Relaxed surfaces of Ni6Si2B (P-62m)

Miller indices refer to the conventional cell with roughly a = 6.0 Å, c = 2.9 Å. A slab's termination, or an adsorbate's site, needn't be the most stable one. Unless it was free, the lattice is the bulk crystal's, which may come from another functional.

A (11-21) slab (5 B, 30 Ni and 10 Si atoms), relaxed in r2SCAN with the first 15 atoms held:
45
Lattice="6.6908 0 0 -1.5549 6.5077 0 0 0 23.3036" pbc="T T F"
B 0.597 0.756 10.091
Ni 1.867 2.366 10.111
Si 5.136 3.682 11.125
Si 2.387 5.851 11.125
Ni 3.931 1.68 11.354
Ni 0.72 4.214 11.354
Ni 1.867 0.288 11.632
Ni -0.154 1.883 11.632
Ni 4.663 5.908 11.701
B 1.791 2.269 12.159
Ni 3.061 3.879 12.179
Si 5.136 0.856 13.192
Si -0.361 5.194 13.192
Ni 5.125 3.192 13.421
Ni 1.914 5.726 13.421
Si 2.868 0.706 7.05
Si 0.02 2.954 7.05
Ni 5.101 1.28 7.293
Ni 0.059 5.259 7.293
Ni 2.317 2.936 7.506
Ni 4.687 3.872 7.599
Ni 2.677 5.458 7.599
B 4.622 5.856 7.859
Ni 0.747 0.946 8.034
Si 3.916 2.161 9.014
Si 1.192 4.311 9.014
Ni 2.726 0.142 9.335
Ni -0.495 2.684 9.335
Ni 5.352 0.347 9.536
Ni -0.906 5.286 9.536
Ni 3.445 4.365 9.678
Ni 3.065 1.776 13.696
Ni 1.015 3.394 13.696
Ni 0.718 0.91 13.77
B 2.966 3.758 14.197
Ni 4.246 5.38 14.159
Si 2.448 0.183 15.426
Ni 4.685 0.712 15.443
Si -0.391 2.424 15.426
Ni -0.396 4.722 15.443
Ni 1.884 2.387 15.711
Ni 4.192 3.354 15.722
Ni 2.288 4.857 15.722
Ni 0.299 0.379 16.133
B 4.227 5.355 16.111

A (20-21) slab (12 B, 72 Ni and 24 Si atoms), relaxed in r2SCAN:
108
Lattice="6.0647 0 0 0 15.4315 0 0 0 25.5225" pbc="T T F"
Ni 4.596 0.138 7.247
Si 3.024 3.143 7.623
Ni 1.929 5.176 7.649
Si 6.012 10.956 7.698
Ni 4.988 13.001 7.684
B 0.144 0.964 8.027
Ni 0.704 2.902 8.018
Ni 3.843 6.809 7.963
Ni 5.327 8.737 7.994
Ni 2.351 0.98 8.075
Si 6.056 6.44 8.112
B 3.225 8.67 8.058
Ni 3.753 10.656 8.093
Si 3.019 14.118 8.077
Ni 0.757 14.549 8.063
Ni 4.821 4.473 8.301
Ni 1.758 12.183 8.451
Ni 1.585 9.713 8.735
Ni 4.604 2.035 8.87
Ni 1.846 7.331 9.193
Si 3.029 5.295 9.523
Si 0.007 13.02 9.633
Ni 4.82 15.014 9.551
Ni 0.746 1.137 9.925
B 0.037 3.055 9.873
Ni 2.315 3.071 9.896
Ni 0.704 5.001 9.873
Ni 3.74 8.92 9.941
B 2.858 10.801 9.881
Ni 3.769 12.619 9.874
Ni 5.508 10.714 10.013
Si 0.02 8.459 10.062
Si 3.045 0.896 10.268
Ni 4.818 6.507 10.329
Ni 1.972 14.284 10.265
Ni 4.563 4.037 10.737
Ni 1.537 11.913 10.96
Ni 1.715 9.44 11.3
Ni 4.932 1.67 11.394
Si 3.001 7.42 11.458
Si 0.011 15.047 11.49
B 5.935 5.159 11.75
Ni 0.761 7.007 11.712
Ni 3.742 10.923 11.742
Ni 0.73 3.287 11.796
Ni 2.442 5.147 11.754
B 3.127 12.88 11.84
Ni 5.308 12.881 11.826
Ni 3.77 14.836 11.924
Si 3.017 2.882 12.08
Ni 5.002 8.666 12.113
Ni 1.777 0.882 12.304
Si 0 10.743 12.256
Ni 1.543 13.845 12.724
Ni 4.576 6.293 12.799
Ni 4.809 3.824 13.219
Si 3.032 9.394 13.267
Si 6.05 1.823 13.442
Ni 1.97 11.471 13.409
Ni 0.738 5.302 13.598
Ni 3.762 1.419 13.726
B 0.094 7.257 13.682
Ni 2.276 7.256 13.696
Ni 0.71 9.214 13.78
Ni 3.793 13.13 13.81
B 2.903 14.978 13.773
Ni 5.474 14.991 13.769
Si 3.044 5.09 14.032
Ni 1.899 3.036 14.129
Si 6.033 12.718 14.064
Ni 4.747 10.697 14.223
Ni 4.57 8.225 14.563
Ni 1.531 0.669 14.786
Ni 1.786 13.63 15.194
Si 0.012 3.81 15.255
Ni 5.004 5.853 15.257
Ni 2.476 9.423 15.509
Si 3.052 11.679 15.46
Ni 5.347 1.635 15.627
B 3.069 1.651 15.65
Ni 3.778 3.569 15.597
Ni 0.736 7.518 15.648
B 5.891 9.336 15.641
Ni 0.708 11.217 15.582
Ni 3.736 15.136 15.649
Si 3.039 7.117 15.89
Ni 1.787 5.123 15.971
Si 6.061 14.842 15.999
Ni 4.878 12.806 16.329
Ni 1.572 2.671 16.653
Ni 4.617 10.424 16.787
Ni 4.79 7.954 17.071
Ni 1.789 0.232 17.222
Ni 5.383 3.726 17.448
Si 6.052 6.019 17.445
Ni 0.721 9.481 17.429
Si 3.023 13.698 17.41
Ni 3.737 1.804 17.504
B 3.176 3.742 17.496
Ni 3.789 5.588 17.46
Ni 2.294 11.401 17.528
B 0.192 11.468 17.464
Ni 0.811 13.328 17.56
Ni 1.955 7.136 17.838
Si 2.979 9.181 17.825
Si 6.056 1.563 17.899
Ni 4.961 14.961 17.874
Ni 1.564 4.568 18.275

A (10-10) slab (3 B, 18 Ni and 6 Si atoms), relaxed in r2SCAN:
27
Lattice="2.8261 0 0 0 6.0647 0 0 0 28.5744" pbc="T T F"
Ni 1.413 1.28 7.116
Si 0 3.044 7.236
Ni 0 5.332 7.751
Ni 1.413 3.699 9.006
B 1.413 6.059 9.008
Ni 0 1.468 9.066
Ni 0 5.304 10.321
Si 0 3.023 10.778
Ni 1.413 1.164 11.091
Ni 1.413 4.202 12.238
Si 0 6.054 12.537
Ni 0 2.28 13.001
Ni 1.413 0.66 14.287
B 1.413 3.019 14.287
Ni 0 4.508 14.287
Ni 0 2.28 15.574
Si 0 6.054 16.037
Ni 1.413 4.202 16.336
Ni 1.413 1.164 17.484
Si 0 3.023 17.797
Ni 0 5.304 18.253
Ni 0 1.468 19.509
Ni 1.413 3.699 19.569
B 1.413 6.059 19.566
Ni 0 5.332 20.824
Si 0 3.044 21.338
Ni 1.413 1.28 21.458

A (11-20) slab (4 B, 24 Ni and 8 Si atoms), relaxed in r2SCAN with the first 15 atoms held:
36
Lattice="2.8261 0 0 0 10.5044 0 0 0 25.3069" pbc="T T F"
Ni 1.413 3.207 10.328
Ni 1.413 7.297 10.328
Ni 1.413 0 10.838
Si 0 1.751 11.509
B 1.413 5.252 11.509
Si 0 8.754 11.509
Ni 0 3.965 12.252
Ni 0 6.54 12.252
Ni 0 0 13.055
Ni 1.413 2.045 13.361
Ni 1.413 8.459 13.361
Ni 1.413 5.252 13.87
B 1.413 0 14.541
Si 0 3.501 14.541
Si 0 7.003 14.541
Ni 0 0 7.1
Ni 1.413 2.024 7.417
Ni 1.413 8.48 7.417
Ni 1.413 5.252 7.858
Si 0 3.505 8.391
Si 0 6.999 8.391
B 1.413 0 8.481
Ni 0 1.293 9.265
Ni 0 9.211 9.265
Ni 0 5.252 10.033
Ni 0 1.265 15.309
Ni 0 9.24 15.309
Ni 0 5.252 16.049
Ni 1.413 3.196 16.373
Ni 1.413 7.309 16.373
Ni 1.413 0 17.032
Si 0 1.776 17.626
B 1.413 5.252 17.57
Si 0 8.729 17.626
Ni 0 3.997 18.222
Ni 0 6.508 18.222

A (21-31) slab (7 B, 42 Ni and 14 Si atoms), relaxed in r2SCAN with the first 22 atoms held:
63
Lattice="6.6908 0 0 -0.3612 8.2823 0 0 0 25.0803" pbc="T T F"
Ni 5.125 4.181 10.96
Ni 1.04 4.447 11.179
Ni 4.255 6.516 11.21
Si 5.136 1.861 11.322
Ni 3.061 2.902 11.577
B 2.984 4.952 11.593
Ni 0.72 2.06 11.866
Si 0.832 8.043 11.863
Ni 3.469 0.332 11.952
Ni 6.318 6.161 12.584
Ni 5.81 0.214 12.835
Ni 2.234 6.428 12.803
Si 6.33 3.842 12.946
Ni 4.255 4.883 13.201
B 4.178 6.932 13.217
Si 2.387 1.741 13.488
Ni 1.914 4.04 13.49
Ni 4.663 2.313 13.576
Ni 0.821 8.142 14.209
Ni 3.788 0.126 14.427
Ni 0.313 2.195 14.459
Si 0.832 5.822 14.571
Si 3.903 1.996 6.975
Ni 6.072 2.706 7.278
Ni 3.516 4.228 7.317
Ni 2.77 0.197 7.827
Ni 5.352 0.519 7.993
Ni 1.812 2.473 7.957
Si 2.357 6.179 7.951
B 0.59 0.932 8.316
Ni 0.322 7.219 8.329
Si 5.281 4.253 8.634
Ni 0.85 4.623 8.641
Ni 4.578 6.45 8.556
Ni 3.943 2.275 9.312
Ni 6.567 2.475 9.586
Ni 3.084 4.592 9.653
Si 3.594 8.197 9.722
B 1.836 2.994 9.918
Ni 1.876 0.943 9.979
Ni 6.239 0.051 10.237
Si 6.317 6.031 10.164
Ni 1.889 6.655 10.307
B 5.715 0.635 14.843
Ni 5.445 6.873 14.867
Si 3.592 3.695 15.091
Ni 3.111 6.012 15.141
Ni 5.8 4.332 15.191
Ni 2.351 1.786 15.801
Ni 1.504 4.117 15.964
Ni 5.056 2.122 16.104
Si 1.972 7.827 16.344
Ni 0.25 0.509 16.438
B 0.319 2.522 16.435
Ni 4.21 8.032 16.736
Ni 0.412 6.171 16.805
Si 4.853 5.796 16.936
Ni 3.613 3.873 17.333
Ni 6.239 3.966 17.587
Ni 2.717 6.127 17.617
Si 3.628 1.558 17.763
B 1.485 4.649 17.866
Ni 1.587 2.658 17.961
